Relaxed surfaces of ZrMg2 (I4/mmm)

Miller indices refer to the conventional cell with roughly a = 3.4 Å, c = 11.9 Å. A slab's termination, or an adsorbate's site, needn't be the most stable one. Unless it was free, the lattice is the bulk crystal's, which may come from another functional.

A (001) slab (16 Mg and 8 Zr atoms), relaxed in RPBE:
24
Lattice="3.2109 0 0 0 12.8119 0 0 0 26.1531" pbc="T T F"
Mg 0 0.001 7.589
Mg 0 3.204 7.589
Mg 0 6.407 7.589
Mg 0 9.61 7.589
Zr 1.605 1.602 9.739
Zr 1.605 4.805 9.739
Zr 1.605 8.008 9.739
Zr 1.605 11.211 9.739
Mg 0 0 11.964
Mg 0 3.203 11.964
Mg 0 6.406 11.964
Mg 0 9.609 11.964
Mg 1.605 1.601 14.189
Mg 1.605 4.804 14.189
Mg 1.605 8.007 14.189
Mg 1.605 11.21 14.189
Zr 0 -0.001 16.415
Zr 0 3.202 16.415
Zr 0 6.405 16.415
Zr 0 9.608 16.415
Mg 1.605 1.601 18.564
Mg 1.605 4.804 18.564
Mg 1.605 8.007 18.564
Mg 1.605 11.21 18.564

A (001) slab with H added as an adsorbate (1 H, 32 Mg and 16 Zr atoms), relaxed in RPBE with the first 32 atoms held:
49
Lattice="6.4219 0 0 0 12.8119 0 0 0 26.1531" pbc="T T F"
Mg 0 0.001 6.339
Mg 3.211 0.001 6.339
Mg 0 3.204 6.339
Mg 3.211 3.204 6.339
Mg 0 6.407 6.339
Mg 3.211 6.407 6.339
Mg 0 9.61 6.339
Mg 3.211 9.61 6.339
Zr 1.605 1.602 8.489
Zr 4.816 1.602 8.489
Zr 1.605 4.805 8.489
Zr 4.816 4.805 8.489
Zr 1.605 8.008 8.489
Zr 4.816 8.008 8.489
Zr 1.605 11.211 8.489
Zr 4.816 11.211 8.489
Mg 0 0 10.714
Mg 3.211 0 10.714
Mg 0 3.203 10.714
Mg 3.211 3.203 10.714
Mg 0 6.406 10.714
Mg 3.211 6.406 10.714
Mg 0 9.609 10.714
Mg 3.211 9.609 10.714
Mg 1.605 1.601 12.939
Mg 4.816 1.601 12.939
Mg 1.605 4.804 12.939
Mg 4.816 4.804 12.939
Mg 1.605 8.007 12.939
Mg 4.816 8.007 12.939
Mg 1.605 11.21 12.939
Mg 4.816 11.21 12.939
Zr 3.211 9.609 15.142
Zr 0 0.008 15.154
Zr 0 3.203 15.157
Zr 3.211 3.203 15.163
Zr 0 6.399 15.154
Zr 3.211 6.418 15.155
Zr 3.211 12.798 15.155
Zr 0 9.609 15.303
Mg 1.603 1.613 17.3
Mg 4.819 1.613 17.3
Mg 1.603 4.793 17.302
Mg 4.819 4.793 17.302
Mg 1.634 7.967 17.286
Mg 4.788 7.967 17.286
Mg 1.634 11.25 17.287
Mg 4.788 11.25 17.287
H 0 9.607 17.404

A (001) slab with H added as an adsorbate (1 H, 32 Mg and 16 Zr atoms), relaxed in RPBE with the first 32 atoms held:
49
Lattice="6.4219 0 0 0 12.8119 0 0 0 26.1531" pbc="T T F"
Mg 0 0.001 6.339
Mg 3.211 0.001 6.339
Mg 0 3.204 6.339
Mg 3.211 3.204 6.339
Mg 0 6.407 6.339
Mg 3.211 6.407 6.339
Mg 0 9.61 6.339
Mg 3.211 9.61 6.339
Zr 1.605 1.602 8.489
Zr 4.816 1.602 8.489
Zr 1.605 4.805 8.489
Zr 4.816 4.805 8.489
Zr 1.605 8.008 8.489
Zr 4.816 8.008 8.489
Zr 1.605 11.211 8.489
Zr 4.816 11.211 8.489
Mg 0 0 10.714
Mg 3.211 0 10.714
Mg 0 3.203 10.714
Mg 3.211 3.203 10.714
Mg 0 6.406 10.714
Mg 3.211 6.406 10.714
Mg 0 9.609 10.714
Mg 3.211 9.609 10.714
Mg 1.605 1.601 12.939
Mg 4.816 1.601 12.939
Mg 1.605 4.804 12.939
Mg 4.816 4.804 12.939
Mg 1.605 8.007 12.939
Mg 4.816 8.007 12.939
Mg 1.605 11.21 12.939
Mg 4.816 11.21 12.939
Zr 0.003 9.609 15.07
Zr 3.208 9.609 15.07
Zr 3.213 3.203 15.171
Zr 6.42 3.203 15.171
Zr 3.223 6.456 15.202
Zr 6.41 6.456 15.202
Zr 3.223 12.761 15.202
Zr 6.41 12.761 15.202
Mg 1.605 1.596 17.307
Mg 4.816 1.594 17.324
Mg 1.605 4.809 17.307
Mg 4.816 4.81 17.324
Mg 1.605 8.01 17.278
Mg 1.605 11.208 17.278
Mg 4.816 8.108 17.465
Mg 4.816 11.107 17.465
H 4.816 9.608 18.712
